Relaxed structures from a DFT study of these cases:
- atomic F on the Ni/Si-terminated NiSi(111) surface; axes b < a < c, 1.3 F atoms/nm²
- subsurface interstitial F under the Ni/Si-terminated NiSi(111) surface; axes b < a < c, 1.3 F atoms/nm²
- inward diffusion of F at the Ni/Si-terminated NiSi(111) surface; axes b < a < c, 1.3 F atoms/nm²
- outward diffusion of F at the Ni/Si-terminated NiSi(111) surface; axes b < a < c, 1.3 F atoms/nm²
- the transition state for diffusion of F into the Ni/Si-terminated NiSi(111) surface; axes b < a < c, 1.3 F atoms/nm²

They can include metastable forms, forms that only their symmetry keeps from distorting, and reference structures, such as a clean host or a free molecule. Many lattices were held, and may come from another functional. Learned potentials proposed many of the starting structures, and made any amorphous part.

A slab (1 F, 36 Ni and 40 Si atoms), relaxed in rev-vdW-DF2 with the first 26 atoms held:
77
Lattice="10.154 0 0 -0.47 7.5943 0 0 0 24.3" pbc="T T F"
Si 8.977 0.833 5.5
Si 3.665 4.63 5.5
Ni 1.128 0.699 5.714
Ni 5.97 4.496 5.714
Si 5.958 2.223 5.849
Si 0.646 6.02 5.849
Si 3.379 1.497 5.925
Si 8.221 5.294 5.925
Ni 8.209 3.022 6.06
Ni 2.897 6.819 6.06
Si 0.36 2.887 6.274
Si 5.202 6.684 6.274
Ni 7.278 0.711 7.01
Ni 1.966 4.508 7.01
Ni 4.285 3.147 7.279
Ni 9.127 6.944 7.279
Si 1.049 0.97 8.015
Si 5.891 4.768 8.015
Ni 3.354 0.836 8.229
Ni 8.196 4.633 8.229
Si 5.605 1.635 8.44
Si 8.184 2.361 8.365
Si 0.293 5.432 8.44
Si 2.872 6.158 8.365
Ni 0.281 3.159 8.575
Ni 5.123 6.956 8.575
Si 2.59 3.022 8.771
Si 7.427 6.821 8.768
Ni 9.506 0.843 9.559
Ni 4.192 4.656 9.56
Ni 6.492 3.296 9.808
Ni 1.179 7.094 9.813
Si 3.235 1.143 10.516
Si 8.084 4.934 10.517
Ni 0.244 4.791 10.712
Ni 5.546 1.015 10.754
Si 0.224 2.513 10.885
Si 5.058 6.334 10.892
Si 7.808 1.77 10.956
Si 2.495 5.581 10.955
Ni 2.445 3.311 11.093
Ni 7.306 7.106 11.08
Si 4.788 3.202 11.336
Si 9.631 6.949 11.344
Ni 6.377 4.819 12.038
Ni 1.54 1.019 12.061
Ni 8.725 3.43 12.271
Ni 3.365 7.26 12.274
Si 0.125 5.043 13.031
Si 5.444 1.265 13.071
Ni 7.734 1.156 13.283
Si 2.592 2.675 13.334
Ni 2.459 4.981 13.275
Si 9.925 1.87 13.428
Si 7.196 6.518 13.381
Si 4.674 5.787 13.511
Ni 9.539 7.225 13.649
Si 6.973 3.304 13.738
Ni 4.689 3.514 13.682
Si 1.705 7.117 13.816
Ni 8.428 4.951 14.362
Ni 3.777 1.161 14.542
F 1.175 2.667 14.511
Ni 5.615 7.419 14.853
Ni 0.455 4.978 15.394
Ni 9.611 1.29 15.645
Si 7.349 1.506 15.7
Si 2.57 5.242 15.775
Ni 4.755 5.245 15.841
Ni 6.676 3.665 15.925
Si 4.512 2.959 16.043
Si 6.98 5.914 16.019
Si 9.242 6.639 16.028
Ni 1.326 7.336 15.976
Si 8.979 3.439 16.09
Si 3.848 7.314 16.342
Si 2.9 1.482 16.971

A slab (1 F, 36 Ni and 40 Si atoms), relaxed in rev-vdW-DF2 with the first 26 atoms held:
77
Lattice="10.154 0 0 -0.47 7.5943 0 0 0 24.3" pbc="T T F"
Si 8.977 0.833 5.5
Si 3.665 4.63 5.5
Ni 1.128 0.699 5.714
Ni 5.97 4.496 5.714
Si 5.958 2.223 5.849
Si 0.646 6.02 5.849
Si 3.379 1.497 5.925
Si 8.221 5.294 5.925
Ni 8.209 3.022 6.06
Ni 2.897 6.819 6.06
Si 0.36 2.887 6.274
Si 5.202 6.684 6.274
Ni 7.278 0.711 7.01
Ni 1.966 4.508 7.01
Ni 4.285 3.147 7.279
Ni 9.127 6.944 7.279
Si 1.049 0.97 8.015
Si 5.891 4.768 8.015
Ni 3.354 0.836 8.229
Ni 8.196 4.633 8.229
Si 5.605 1.635 8.44
Si 8.184 2.361 8.365
Si 0.293 5.432 8.44
Si 2.872 6.158 8.365
Ni 0.281 3.159 8.575
Ni 5.123 6.956 8.575
Si 2.584 3.026 8.79
Si 7.425 6.812 8.781
Ni 9.498 0.85 9.54
Ni 4.197 4.643 9.553
Ni 6.498 3.29 9.811
Ni 1.194 7.093 9.817
Si 3.238 1.14 10.533
Si 8.096 4.919 10.533
Ni 5.548 0.991 10.744
Ni 0.263 4.797 10.698
Si 7.768 1.7 10.927
Si 0.227 2.523 10.9
Si 5.076 6.315 10.891
Si 2.544 5.57 10.952
Ni 2.483 3.31 11.137
Ni 7.309 7.066 11.128
Si 4.801 3.175 11.329
Si 9.595 7.016 11.295
Ni 1.558 1.027 12.072
Ni 6.404 4.817 12.072
Ni 8.575 3.305 12.164
Ni 3.381 7.255 12.288
Si 0.466 5.409 12.824
Si 5.446 1.307 13.068
Ni 7.749 1.164 13.361
Ni 2.554 4.985 13.4
Si 4.75 5.771 13.439
Si 10.015 1.905 13.508
Si 2.361 2.714 13.492
Si 7.276 6.45 13.549
Ni 4.645 3.463 13.607
Ni 9.503 7.275 13.623
F 9.569 4.422 13.742
Si 6.947 3.387 13.852
Si 1.706 7.197 13.903
Ni 3.722 1.186 14.539
Ni 5.497 7.441 14.87
Ni 0.825 3.473 15.115
Ni 8.262 5.147 15.242
Ni 4.424 5.129 15.621
Si 7.444 1.385 15.746
Ni 9.821 1.381 15.758
Si 2.098 5.224 15.783
Si 4.418 2.895 15.992
Ni 6.546 3.575 16.072
Si 9.436 6.792 16.052
Ni 1.393 7.472 16.096
Si 2.13 2.086 16.205
Si 6.489 5.929 16.203
Si 3.623 7.173 16.254
Si 8.86 3.285 16.443

A slab (1 F, 36 Ni and 40 Si atoms), relaxed in rev-vdW-DF2 with the first 26 atoms held:
77
Lattice="10.154 0 0 -0.47 7.5943 0 0 0 24.3" pbc="T T F"
Si 8.977 0.833 5.5
Si 3.665 4.63 5.5
Ni 1.128 0.699 5.714
Ni 5.97 4.496 5.714
Si 5.958 2.223 5.849
Si 0.646 6.02 5.849
Si 3.379 1.497 5.925
Si 8.221 5.294 5.925
Ni 8.209 3.022 6.06
Ni 2.897 6.819 6.06
Si 0.36 2.887 6.274
Si 5.202 6.684 6.274
Ni 7.278 0.711 7.01
Ni 1.966 4.508 7.01
Ni 4.285 3.147 7.279
Ni 9.127 6.944 7.279
Si 1.049 0.97 8.015
Si 5.891 4.768 8.015
Ni 3.354 0.836 8.229
Ni 8.196 4.633 8.229
Si 5.605 1.635 8.44
Si 8.184 2.361 8.365
Si 0.293 5.432 8.44
Si 2.872 6.158 8.365
Ni 0.281 3.159 8.575
Ni 5.123 6.956 8.575
Si 2.585 3.023 8.784
Si 7.428 6.82 8.771
Ni 4.187 4.648 9.55
Ni 9.507 0.853 9.554
Ni 6.495 3.293 9.803
Ni 1.187 7.089 9.801
Si 3.246 1.136 10.526
Si 8.088 4.936 10.517
Ni 0.251 4.801 10.744
Ni 5.567 1.004 10.758
Si 7.817 1.778 10.948
Si 0.222 2.535 10.881
Si 5.062 6.325 10.881
Si 2.5 5.572 10.971
Ni 2.479 3.305 11.117
Ni 7.317 7.099 11.085
Si 4.794 3.174 11.317
Si 9.635 6.97 11.314
Ni 1.529 1.026 12.029
Ni 6.383 4.812 12.026
Ni 8.694 3.463 12.271
Ni 3.384 7.263 12.28
Si 5.425 1.283 13.092
Si 0.145 5.074 13.075
Ni 7.737 1.14 13.23
Ni 2.462 4.947 13.298
Si 2.402 2.664 13.443
Si 4.699 5.742 13.45
Si 7.25 6.469 13.407
Si 9.982 1.955 13.483
Ni 4.664 3.461 13.605
Ni 9.511 7.268 13.595
Si 6.989 3.319 13.775
Si 1.669 7.12 13.756
Ni 3.73 1.173 14.631
Ni 8.574 4.973 14.551
Ni 5.568 7.405 14.843
Ni 0.717 3.617 14.873
Si 7.516 1.393 15.633
Ni 9.897 1.37 15.711
Si 2.214 5.211 15.688
Ni 4.589 5.164 15.672
Si 9.297 6.731 15.948
Ni 1.349 7.41 15.927
Si 2.023 2.103 16.015
Si 4.487 2.938 15.967
Ni 6.685 3.623 15.964
Si 6.874 5.9 15.995
Si 8.947 3.369 16.242
Si 3.699 7.178 16.262
F 3.913 7.565 17.834

A slab (1 F, 36 Ni and 40 Si atoms), relaxed in rev-vdW-DF2 with the first 26 atoms held:
77
Lattice="10.154 0 0 -0.47 7.5943 0 0 0 24.3" pbc="T T F"
Si 8.977 0.833 5.5
Si 3.665 4.63 5.5
Ni 1.128 0.699 5.714
Ni 5.97 4.496 5.714
Si 5.958 2.223 5.849
Si 0.646 6.02 5.849
Si 3.379 1.497 5.925
Si 8.221 5.294 5.925
Ni 8.209 3.022 6.06
Ni 2.897 6.819 6.06
Si 0.36 2.887 6.274
Si 5.202 6.684 6.274
Ni 7.278 0.711 7.01
Ni 1.966 4.508 7.01
Ni 4.285 3.147 7.279
Ni 9.127 6.944 7.279
Si 1.049 0.97 8.015
Si 5.891 4.768 8.015
Ni 3.354 0.836 8.229
Ni 8.196 4.633 8.229
Si 5.605 1.635 8.44
Si 8.184 2.361 8.365
Si 0.293 5.432 8.44
Si 2.872 6.158 8.365
Ni 0.281 3.159 8.575
Ni 5.123 6.956 8.575
Si 2.58 3.017 8.744
Si 7.433 6.819 8.8
Ni 4.199 4.628 9.537
Ni 9.499 0.86 9.564
Ni 6.5 3.297 9.815
Ni 1.168 7.097 9.805
Si 3.239 1.16 10.495
Si 8.048 4.939 10.58
Ni 5.554 0.991 10.691
Ni 0.229 4.806 10.759
Si 0.199 2.534 10.9
Si 2.505 5.56 10.878
Si 5.101 6.286 10.872
Si 7.801 1.777 10.986
Ni 2.455 3.301 11.034
Ni 7.294 7.105 11.129
Si 4.809 3.197 11.349
Si 9.611 6.988 11.348
Ni 1.533 1.008 12.016
Ni 3.38 7.228 12.19
Ni 8.671 3.444 12.32
Ni 6.406 4.904 12.256
Si 5.481 1.178 12.966
Ni 2.386 4.928 13.127
Si 0.112 5.056 13.074
Ni 7.797 1.163 13.323
Si 2.411 2.702 13.316
Si 4.537 5.716 13.445
Si 10.03 1.968 13.52
Ni 4.709 3.428 13.635
Si 7.293 6.51 13.7
Si 1.673 7.083 13.708
Ni 9.509 7.273 13.684
Si 7.035 3.325 13.912
Ni 3.646 1.142 14.297
Ni 8.724 4.876 14.622
Ni 0.918 3.586 14.837
Ni 5.903 1.434 15.21
F 6.559 6.481 15.283
Ni 4.631 5.202 15.631
Si 2.314 5.263 15.561
Ni 0.051 1.367 15.831
Si 8.013 1.521 15.788
Si 3.924 7.323 15.947
Ni 1.598 7.426 15.906
Si 2.29 2.097 16.005
Si 9.627 6.648 16.034
Si 4.513 2.977 16.072
Ni 6.858 3.559 16.132
Si 9.443 3.477 16.424
Si 8.096 5.196 17.179

A slab (1 F, 36 Ni and 40 Si atoms), relaxed in rev-vdW-DF2 with the first 26 atoms held:
77
Lattice="10.154 0 0 -0.47 7.5943 0 0 0 24.3" pbc="T T F"
Si 8.977 0.833 5.5
Si 3.665 4.63 5.5
Ni 1.128 0.699 5.714
Ni 5.97 4.496 5.714
Si 5.958 2.223 5.849
Si 0.646 6.02 5.849
Si 3.379 1.497 5.925
Si 8.221 5.294 5.925
Ni 8.209 3.022 6.06
Ni 2.897 6.819 6.06
Si 0.36 2.887 6.274
Si 5.202 6.684 6.274
Ni 7.278 0.711 7.01
Ni 1.966 4.508 7.01
Ni 4.285 3.147 7.279
Ni 9.127 6.944 7.279
Si 1.049 0.97 8.015
Si 5.891 4.768 8.015
Ni 3.354 0.836 8.229
Ni 8.196 4.633 8.229
Si 5.605 1.635 8.44
Si 8.184 2.361 8.365
Si 0.293 5.432 8.44
Si 2.872 6.158 8.365
Ni 0.281 3.159 8.575
Ni 5.123 6.956 8.575
Si 2.58 3.009 8.784
Si 7.428 6.827 8.789
Ni 4.183 4.627 9.53
Ni 9.502 0.854 9.567
Ni 6.519 3.312 9.836
Ni 1.177 7.083 9.818
Si 3.268 1.126 10.509
Ni 5.605 1.047 10.576
Si 8.069 4.958 10.55
Ni 0.231 4.798 10.753
Si 0.232 2.519 10.884
Si 2.464 5.495 10.924
Si 5.042 6.317 10.853
Si 7.826 1.779 11.045
Ni 2.486 3.264 11.128
Ni 7.303 7.116 11.13
Si 4.798 3.257 11.351
Si 9.628 6.984 11.353
Ni 1.574 1.016 12.054
Ni 6.371 4.899 12.107
Ni 3.251 7.102 12.174
Ni 8.745 3.491 12.284
F 5.26 0.871 12.619
Si 0.162 5.115 13.09
Ni 2.443 4.916 13.311
Si -0.038 1.974 13.444
Ni 7.949 1.251 13.476
Si 2.495 2.62 13.513
Si 7.208 6.585 13.521
Si 4.628 5.828 13.636
Ni 4.664 3.566 13.698
Ni 9.567 7.263 13.651
Si 7.042 3.463 13.795
Si 1.75 7.191 13.852
Si 5.678 1.579 14.116
Ni 8.568 5.012 14.551
Ni 0.697 3.628 14.878
Ni 3.666 1.227 15.072
Ni 5.529 7.323 15.247
Ni 9.814 1.348 15.65
Si 2.211 5.165 15.69
Ni 4.574 5.169 15.895
Si 7.524 1.315 15.961
Ni 6.652 3.587 16.042
Si 9.271 6.714 16.016
Ni 1.291 7.377 16.035
Si 1.834 2.107 16.099
Si 4.42 3.027 16.215
Si 8.91 3.367 16.185
Si 6.954 5.82 16.17
Si 3.536 7.072 16.565

A slab (1 F, 36 Ni and 40 Si atoms), relaxed in rev-vdW-DF2 with the first 26 atoms held:
77
Lattice="10.154 0 0 -0.47 7.5943 0 0 0 24.3" pbc="T T F"
Si 8.977 0.833 5.5
Si 3.665 4.63 5.5
Ni 1.128 0.699 5.714
Ni 5.97 4.496 5.714
Si 5.958 2.223 5.849
Si 0.646 6.02 5.849
Si 3.379 1.497 5.925
Si 8.221 5.294 5.925
Ni 8.209 3.022 6.06
Ni 2.897 6.819 6.06
Si 0.36 2.887 6.274
Si 5.202 6.684 6.274
Ni 7.278 0.711 7.01
Ni 1.966 4.508 7.01
Ni 4.285 3.147 7.279
Ni 9.127 6.944 7.279
Si 1.049 0.97 8.015
Si 5.891 4.768 8.015
Ni 3.354 0.836 8.229
Ni 8.196 4.633 8.229
Si 5.605 1.635 8.44
Si 8.184 2.361 8.365
Si 0.293 5.432 8.44
Si 2.872 6.158 8.365
Ni 0.281 3.159 8.575
Ni 5.123 6.956 8.575
Si 7.422 6.818 8.738
Si 2.588 3.024 8.797
Ni 4.182 4.648 9.546
Ni 9.513 0.856 9.557
Ni 6.472 3.277 9.773
Ni 1.191 7.091 9.812
Si 3.25 1.152 10.532
Si 8.135 4.935 10.474
Ni 5.55 1.019 10.792
Ni 0.268 4.816 10.776
Si 7.812 1.804 10.914
Si 0.235 2.543 10.879
Si 5.04 6.312 10.925
Si 2.522 5.585 10.994
Ni 7.286 7.121 11.014
Ni 2.493 3.317 11.132
Si 9.635 6.995 11.339
Si 4.806 3.24 11.397
Ni 6.47 4.774 11.898
Ni 1.529 1.037 12.034
Ni 8.7 3.461 12.253
Ni 3.358 7.283 12.294
Si 5.423 1.352 13.125
Si 0.104 5.06 13.117
Ni 7.746 1.204 13.206
Si 7.395 6.512 13.181
Ni 2.447 4.958 13.312
Si 9.997 1.967 13.441
Si 2.415 2.667 13.474
Si 6.949 3.359 13.745
Ni 4.633 3.469 13.726
Si 1.588 7.104 13.747
Ni 9.491 7.275 13.688
F 5.682 6.232 13.825
Si 4.007 6.327 14.406
Ni 8.452 5.053 14.548
Ni 3.689 0.992 14.576
Ni 0.645 3.572 14.883
Si 7.402 1.338 15.556
Ni 9.77 1.384 15.679
Si 2.039 5.093 15.784
Ni 6.58 3.702 15.925
Ni 1.099 7.327 15.931
Si 1.969 1.996 15.984
Si 4.562 2.609 16.009
Ni 5.593 0.065 16.12
Si 8.802 3.358 16.142
Si 8.99 6.794 16.058
Ni 4.385 5.014 16.184
Si 6.687 5.937 16.366
Si 3.128 7.001 16.925

A slab (1 F, 36 Ni and 40 Si atoms), relaxed in rev-vdW-DF2 with the first 26 atoms held:
77
Lattice="10.154 0 0 -0.47 7.5943 0 0 0 24.3" pbc="T T F"
Si 8.977 0.833 5.5
Si 3.665 4.63 5.5
Ni 1.128 0.699 5.714
Ni 5.97 4.496 5.714
Si 5.958 2.223 5.849
Si 0.646 6.02 5.849
Si 3.379 1.497 5.925
Si 8.221 5.294 5.925
Ni 8.209 3.022 6.06
Ni 2.897 6.819 6.06
Si 0.36 2.887 6.274
Si 5.202 6.684 6.274
Ni 7.278 0.711 7.01
Ni 1.966 4.508 7.01
Ni 4.285 3.147 7.279
Ni 9.127 6.944 7.279
Si 1.049 0.97 8.015
Si 5.891 4.768 8.015
Ni 3.354 0.836 8.229
Ni 8.196 4.633 8.229
Si 5.605 1.635 8.44
Si 8.184 2.361 8.365
Si 0.293 5.432 8.44
Si 2.872 6.158 8.365
Ni 0.281 3.159 8.575
Ni 5.123 6.956 8.575
Si 2.558 3.01 8.74
Si 7.428 6.828 8.798
Ni 4.187 4.715 9.495
Ni 9.491 0.864 9.566
Ni 6.533 3.299 9.729
Ni 1.16 7.072 9.814
Si 3.204 0.98 10.579
Si 8.068 4.946 10.569
Si 4.567 2.945 10.725
Ni 5.582 0.942 10.82
Ni 0.229 4.817 10.765
Si 0.162 2.526 10.932
Si 7.808 1.823 10.989
Ni 2.343 3.268 11.047
Si 2.506 5.549 11.009
Si 5.126 6.255 10.963
Ni 7.32 7.146 11.121
Si 9.621 6.988 11.363
Ni 1.521 1.025 12.108
F 5.004 3.578 12.2
Ni 6.593 5.008 12.309
Ni 8.706 3.489 12.351
Ni 3.435 7.216 12.356
Si 0.175 5.105 13.105
Si 5.474 1.17 13.279
Ni 7.763 1.239 13.295
Ni 2.476 4.949 13.318
Si 2.448 2.69 13.482
Si 10.02 1.997 13.563
Si 7.292 6.626 13.602
Ni 9.568 7.309 13.67
Si 4.721 5.777 13.776
Si 1.724 7.125 13.843
Si 7.039 3.357 13.988
Ni 4.657 3.441 14.212
Ni 8.618 5.032 14.585
Ni 3.723 1.167 14.697
Ni 0.77 3.653 14.937
Ni 5.628 7.448 15.125
Si 2.317 5.206 15.728
Si 7.623 1.422 15.792
Ni 9.983 1.426 15.807
Ni 4.669 5.248 16.049
Si 9.349 6.78 16.048
Ni 1.41 7.426 16.025
Si 2.086 2.132 16.122
Ni 6.695 3.624 16.174
Si 7.014 5.905 16.197
Si 8.987 3.441 16.29
Si 4.426 2.983 16.391
Si 3.665 7.241 16.442

A slab (1 F, 36 Ni and 40 Si atoms), relaxed in rev-vdW-DF2 with the first 26 atoms held:
77
Lattice="10.154 0 0 -0.47 7.5943 0 0 0 24.3" pbc="T T F"
Si 8.977 0.833 5.5
Si 3.665 4.63 5.5
Ni 1.128 0.699 5.714
Ni 5.97 4.496 5.714
Si 5.958 2.223 5.849
Si 0.646 6.02 5.849
Si 3.379 1.497 5.925
Si 8.221 5.294 5.925
Ni 8.209 3.022 6.06
Ni 2.897 6.819 6.06
Si 0.36 2.887 6.274
Si 5.202 6.684 6.274
Ni 7.278 0.711 7.01
Ni 1.966 4.508 7.01
Ni 4.285 3.147 7.279
Ni 9.127 6.944 7.279
Si 1.049 0.97 8.015
Si 5.891 4.768 8.015
Ni 3.354 0.836 8.229
Ni 8.196 4.633 8.229
Si 5.605 1.635 8.44
Si 8.184 2.361 8.365
Si 0.293 5.432 8.44
Si 2.872 6.158 8.365
Ni 0.281 3.159 8.575
Ni 5.123 6.956 8.575
Si 2.587 3.033 8.787
Si 7.424 6.823 8.774
Ni 9.501 0.853 9.556
Ni 4.205 4.631 9.569
Ni 6.499 3.281 9.798
Ni 1.182 7.091 9.81
Si 3.225 1.176 10.497
Si 8.131 4.94 10.498
Ni 5.553 0.991 10.738
Ni 0.278 4.818 10.789
Si 0.217 2.545 10.879
Si 2.533 5.571 10.933
Si 5.057 6.331 10.877
Si 7.808 1.776 10.951
Ni 2.497 3.309 11.126
Ni 7.296 7.105 11.096
Si 9.616 6.994 11.335
Si 4.834 3.131 11.367
Ni 1.505 1.049 12.022
Ni 6.495 4.836 11.961
Ni 3.282 7.306 12.217
Ni 8.697 3.453 12.26
Si 5.47 1.124 13.099
Si 0.009 5.094 13.106
Ni 7.77 1.14 13.242
Ni 2.242 4.969 13.188
Si 2.396 2.676 13.443
F 4.891 5.177 13.4
Si 9.989 1.976 13.501
Si 7.214 6.519 13.462
Ni 9.44 7.289 13.639
Ni 4.703 3.132 13.707
Si 7.004 3.253 13.76
Si 1.55 7.173 13.757
Si 3.934 6.351 14.205
Ni 3.683 1.054 14.614
Ni 8.477 4.976 14.566
Ni 0.723 3.619 14.885
Ni 5.585 7.528 15.16
Si 7.641 1.428 15.718
Si 2.204 5.207 15.683
Ni 9.953 1.425 15.772
Ni 6.611 3.6 15.952
Si 9.221 6.798 16.013
Ni 1.316 7.395 15.982
Si 2.065 2.091 16.061
Si 4.355 3.006 16.054
Ni 4.578 5.293 16.143
Si 6.882 5.887 16.077
Si 8.932 3.425 16.271
Si 3.558 7.32 16.634

A slab (1 F, 36 Ni and 40 Si atoms), relaxed in rev-vdW-DF2 with the first 26 atoms held:
77
Lattice="10.154 0 0 -0.47 7.5943 0 0 0 24.3" pbc="T T F"
Si 8.977 0.833 5.5
Si 3.665 4.63 5.5
Ni 1.128 0.699 5.714
Ni 5.97 4.496 5.714
Si 5.958 2.223 5.849
Si 0.646 6.02 5.849
Si 3.379 1.497 5.925
Si 8.221 5.294 5.925
Ni 8.209 3.022 6.06
Ni 2.897 6.819 6.06
Si 0.36 2.887 6.274
Si 5.202 6.684 6.274
Ni 7.278 0.711 7.01
Ni 1.966 4.508 7.01
Ni 4.285 3.147 7.279
Ni 9.127 6.944 7.279
Si 1.049 0.97 8.015
Si 5.891 4.768 8.015
Ni 3.354 0.836 8.229
Ni 8.196 4.633 8.229
Si 5.605 1.635 8.44
Si 8.184 2.361 8.365
Si 0.293 5.432 8.44
Si 2.872 6.158 8.365
Ni 0.281 3.159 8.575
Ni 5.123 6.956 8.575
Si 2.582 3.021 8.783
Si 7.44 6.83 8.767
Ni 4.188 4.633 9.543
Ni 9.514 0.871 9.586
Ni 6.516 3.297 9.802
Ni 1.175 7.094 9.808
Si 3.236 1.138 10.512
Si 8.115 4.947 10.516
Ni 5.589 0.986 10.736
Ni 0.254 4.819 10.788
Si 5.112 6.321 10.827
Si 0.208 2.557 10.918
Si 2.481 5.56 10.927
Si 7.82 1.8 11.002
Ni 2.481 3.297 11.126
Ni 7.318 7.125 11.075
Si 4.812 3.099 11.266
Si 9.643 7 11.378
Ni 1.518 1.041 12.045
Ni 6.428 4.806 12.034
Ni 3.356 7.269 12.212
Ni 8.669 3.486 12.331
Si 4.489 5.491 13.032
Si 0.103 5.114 13.126
Si 5.448 1.205 13.155
Ni 2.377 4.921 13.294
Si 7.5 6.513 13.307
Ni 7.738 1.169 13.354
Si 2.387 2.63 13.475
Ni 4.606 3.339 13.511
Si 9.987 2.027 13.564
Ni 9.63 7.339 13.718
Si 1.788 7.182 13.828
Si 6.951 3.378 13.884
F 5.171 6.137 14.393
Ni 8.58 5.085 14.644
Ni 3.796 1.241 14.726
Ni 0.81 3.717 14.924
Ni 6.151 0.208 15.449
Si 2.429 5.261 15.725
Ni 10.056 1.53 15.822
Si 7.752 1.631 15.77
Si 4.618 3.195 15.896
Ni 1.444 7.508 16.016
Si 2.166 2.223 16.08
Ni 6.846 3.805 16.102
Si 9.406 6.872 16.084
Si 7.079 6.103 16.285
Si 9.13 3.577 16.383
Ni 4.743 5.351 16.587
Si 3.632 7.336 16.556

A slab (1 F, 36 Ni and 40 Si atoms), relaxed in rev-vdW-DF2 with the first 26 atoms held:
77
Lattice="10.154 0 0 -0.47 7.5943 0 0 0 24.3" pbc="T T F"
Si 8.977 0.833 5.5
Si 3.665 4.63 5.5
Ni 1.128 0.699 5.714
Ni 5.97 4.496 5.714
Si 5.958 2.223 5.849
Si 0.646 6.02 5.849
Si 3.379 1.497 5.925
Si 8.221 5.294 5.925
Ni 8.209 3.022 6.06
Ni 2.897 6.819 6.06
Si 0.36 2.887 6.274
Si 5.202 6.684 6.274
Ni 7.278 0.711 7.01
Ni 1.966 4.508 7.01
Ni 4.285 3.147 7.279
Ni 9.127 6.944 7.279
Si 1.049 0.97 8.015
Si 5.891 4.768 8.015
Ni 3.354 0.836 8.229
Ni 8.196 4.633 8.229
Si 5.605 1.635 8.44
Si 8.184 2.361 8.365
Si 0.293 5.432 8.44
Si 2.872 6.158 8.365
Ni 0.281 3.159 8.575
Ni 5.123 6.956 8.575
Si 2.586 3.025 8.773
Si 7.426 6.817 8.773
Ni 9.499 0.852 9.551
Ni 4.197 4.651 9.559
Ni 6.501 3.291 9.807
Ni 1.188 7.093 9.8
Si 3.248 1.142 10.518
Si 8.093 4.928 10.524
Ni 5.565 1.007 10.748
Ni 0.261 4.797 10.75
Si 0.22 2.526 10.882
Si 5.062 6.335 10.887
Si 7.809 1.765 10.983
Si 2.507 5.579 10.955
Ni 2.476 3.304 11.091
Ni 7.319 7.092 11.09
Si 4.794 3.17 11.32
Si 9.634 6.965 11.305
Ni 1.539 1.015 12.03
Ni 6.375 4.824 12.031
Ni 8.692 3.457 12.279
Ni 3.385 7.268 12.274
Si 5.474 1.281 13.09
Si 0.131 5.081 13.072
Ni 2.434 4.939 13.242
Ni 7.787 1.167 13.286
Si 2.392 2.675 13.414
Si 7.22 6.494 13.423
Si 10.006 1.936 13.461
Si 4.674 5.759 13.486
Ni 4.656 3.473 13.6
Ni 9.5 7.257 13.587
Si 6.962 3.315 13.753
Si 1.67 7.111 13.775
Ni 3.716 1.175 14.533
Ni 8.548 4.972 14.533
Ni 0.707 3.596 14.855
Ni 5.564 7.434 14.882
Si 2.194 5.178 15.648
Ni 9.883 1.332 15.687
Ni 4.566 5.16 15.707
Ni 6.613 3.604 15.931
Si 9.284 6.711 15.933
Si 2.021 2.078 16.008
Si 4.425 2.921 15.958
Si 8.847 3.262 16.033
Si 6.857 5.88 15.996
Ni 1.348 7.394 15.966
Si 7.406 1.255 16.159
Si 3.623 7.164 16.215
F 7.263 0.98 17.783

A slab (1 F, 36 Ni and 40 Si atoms), relaxed in rev-vdW-DF2 with the first 26 atoms held:
77
Lattice="10.154 0 0 -0.47 7.5943 0 0 0 24.3" pbc="T T F"
Si 8.977 0.833 5.5
Si 3.665 4.63 5.5
Ni 1.128 0.699 5.714
Ni 5.97 4.496 5.714
Si 5.958 2.223 5.849
Si 0.646 6.02 5.849
Si 3.379 1.497 5.925
Si 8.221 5.294 5.925
Ni 8.209 3.022 6.06
Ni 2.897 6.819 6.06
Si 0.36 2.887 6.274
Si 5.202 6.684 6.274
Ni 7.278 0.711 7.01
Ni 1.966 4.508 7.01
Ni 4.285 3.147 7.279
Ni 9.127 6.944 7.279
Si 1.049 0.97 8.015
Si 5.891 4.768 8.015
Ni 3.354 0.836 8.229
Ni 8.196 4.633 8.229
Si 5.605 1.635 8.44
Si 8.184 2.361 8.365
Si 0.293 5.432 8.44
Si 2.872 6.158 8.365
Ni 0.281 3.159 8.575
Ni 5.123 6.956 8.575
Si 7.422 6.814 8.744
Si 2.591 3.021 8.8
Ni 9.512 0.831 9.537
Ni 4.188 4.657 9.564
Ni 6.481 3.3 9.806
Ni 1.188 7.094 9.814
Si 8.082 4.959 10.494
Si 3.207 1.141 10.581
Ni 0.244 4.789 10.691
Ni 5.541 1.008 10.758
Si 7.818 1.762 10.88
Si 0.262 2.488 10.873
Si 5.043 6.33 10.9
Si 2.49 5.575 10.988
Ni 7.299 7.099 11.034
Ni 2.454 3.308 11.127
Si 4.77 3.189 11.349
Si 9.654 6.999 11.352
Ni 6.377 4.805 12.015
Ni 8.69 3.433 12.186
Ni 1.57 1.108 12.26
Ni 3.364 7.24 12.323
Si 0.17 4.976 12.963
Ni 7.711 1.133 13.133
Si 5.434 1.256 13.073
Ni 2.486 4.954 13.325
Si 7.257 6.501 13.314
Si 9.866 1.931 13.45
Si 4.721 5.762 13.52
Ni 9.555 7.23 13.638
Si 2.446 2.709 13.725
Si 6.986 3.285 13.708
Ni 4.667 3.473 13.683
Si 1.729 7.126 13.913
Ni 8.49 4.94 14.293
Ni 3.893 1.073 14.625
Ni 5.766 7.379 14.836
Ni 0.598 5.245 15.202
F 1.747 2.679 15.324
Ni 9.939 1.402 15.632
Si 7.625 1.462 15.566
Ni 4.901 5.158 15.83
Si 2.708 5.317 15.784
Si 9.259 3.527 15.922
Ni 6.925 3.626 15.908
Si 4.801 2.842 16.032
Si 7.139 5.892 16.003
Si 9.362 6.775 16.077
Ni 1.559 7.356 16.135
Si 4.146 7.268 16.429
Si 3.274 1.392 17.188
